Relaxed structures: Cr(110) on CaF2(111) (fluorite structure)

The metal film is strained to fit the substrate, and the learned potential PET-MAD placed it. DFT then relaxed the substrate's upper half and the film's two nearest planes, with the rest of the film rigid.

The substrate's slab alone (24 Ca and 48 F atoms), relaxed in r2SCAN+rVV10:
72
Lattice="7.6596 6.6334 0 -7.6596 6.6334 0 0 0 26.9737" pbc="T T F"
F 0.004 2.212 5.5
F -5.74 5.528 5.5
F -1.91 5.528 5.5
F 1.919 5.528 5.5
F 5.749 5.528 5.5
F -3.825 8.845 5.5
F 0.004 8.845 5.5
F 3.834 8.845 5.5
Ca -3.829 4.42 6.313
Ca 0.001 4.42 6.313
Ca 3.831 4.42 6.313
Ca -5.743 7.737 6.313
Ca -1.914 7.737 6.313
Ca 1.916 7.737 6.313
Ca 5.746 7.737 6.313
Ca 0.001 11.054 6.313
F -1.913 3.316 7.116
F 1.917 3.316 7.116
F -7.657 6.633 7.116
F -3.827 6.633 7.116
F 0.002 6.633 7.116
F 3.832 6.633 7.116
F -1.912 9.95 7.116
F 1.917 9.95 7.116
F -3.829 4.422 8.659
F 0.001 4.422 8.659
F 3.83 4.422 8.659
F -5.744 7.739 8.659
F -1.914 7.739 8.659
F 1.916 7.739 8.659
F 5.745 7.739 8.659
F 0.001 11.056 8.659
Ca 0 0 9.454
Ca -1.915 3.317 9.454
Ca 1.915 3.317 9.454
Ca -3.83 6.633 9.454
Ca 0 6.633 9.454
Ca 3.83 6.633 9.454
Ca -1.915 9.95 9.454
Ca 1.915 9.95 9.454
F 0 2.211 10.252
F -5.745 5.528 10.252
F -1.915 5.528 10.252
F 1.915 5.528 10.252
F 5.745 5.528 10.252
F -3.83 8.845 10.252
F 0 8.845 10.252
F 3.83 8.845 10.252
F -1.917 3.314 11.797
F 1.913 3.314 11.797
F -3.831 6.631 11.797
F -0.002 6.631 11.797
F 3.828 6.631 11.797
F 7.658 6.631 11.797
F -1.917 9.947 11.797
F 1.913 9.947 11.797
Ca -0.004 2.21 12.597
Ca -5.749 5.526 12.597
Ca -1.919 5.526 12.597
Ca 1.91 5.526 12.597
Ca 5.74 5.526 12.597
Ca -3.834 8.843 12.597
Ca -0.005 8.843 12.597
Ca 3.825 8.843 12.597
F -3.834 4.42 13.413
F -0.004 4.42 13.413
F 3.826 4.42 13.413
F -5.748 7.736 13.413
F -1.919 7.736 13.413
F 1.911 7.736 13.413
F 5.741 7.736 13.413
F -0.004 11.053 13.413

The strained film alone (64 Cr atoms), relaxed in r2SCAN+rVV10:
64
Lattice="7.6596 6.6334 0 -7.6596 6.6334 0 0 0 26.9737" pbc="T T F"
Cr 0.38 2.172 15.644
Cr 3.252 3.001 15.644
Cr -1.535 3.83 15.644
Cr 1.337 4.659 15.644
Cr -3.45 5.489 15.644
Cr 4.21 5.489 15.644
Cr -0.578 6.318 15.644
Cr 7.082 6.318 15.644
Cr -5.365 7.147 15.644
Cr 2.295 7.147 15.644
Cr -2.493 7.976 15.644
Cr 5.167 7.976 15.644
Cr 0.38 8.805 15.644
Cr 3.252 9.634 15.644
Cr -1.535 10.464 15.644
Cr 1.337 11.293 15.644
Cr -1.057 1.757 17.715
Cr 1.816 2.586 17.715
Cr -2.972 3.415 17.715
Cr -0.099 4.245 17.715
Cr -4.887 5.074 17.715
Cr 2.773 5.074 17.715
Cr -2.014 5.903 17.715
Cr 5.645 5.903 17.715
Cr -6.801 6.732 17.715
Cr 0.858 6.732 17.715
Cr -3.929 7.561 17.715
Cr 3.73 7.561 17.715
Cr -1.057 8.39 17.715
Cr 1.816 9.22 17.715
Cr -2.972 10.049 17.715
Cr -0.099 10.878 17.715
Cr 0.379 2.172 19.792
Cr 3.252 3.001 19.792
Cr -1.535 3.83 19.792
Cr 1.337 4.659 19.792
Cr -3.45 5.488 19.792
Cr 4.209 5.488 19.792
Cr -0.578 6.317 19.792
Cr 7.082 6.317 19.792
Cr -5.365 7.147 19.792
Cr 2.294 7.147 19.792
Cr -2.493 7.976 19.792
Cr 5.167 7.976 19.792
Cr 0.379 8.805 19.792
Cr 3.252 9.634 19.792
Cr -1.536 10.463 19.792
Cr 1.337 11.293 19.792
Cr -1.057 1.757 21.875
Cr 1.816 2.586 21.875
Cr -2.972 3.415 21.875
Cr -0.099 4.245 21.875
Cr -4.887 5.074 21.875
Cr 2.773 5.074 21.875
Cr -2.014 5.903 21.875
Cr 5.645 5.903 21.875
Cr -6.802 6.732 21.875
Cr 0.858 6.732 21.875
Cr -3.929 7.561 21.875
Cr 3.731 7.561 21.875
Cr -1.057 8.39 21.875
Cr 1.816 9.22 21.875
Cr -2.972 10.049 21.875
Cr -0.099 10.878 21.875
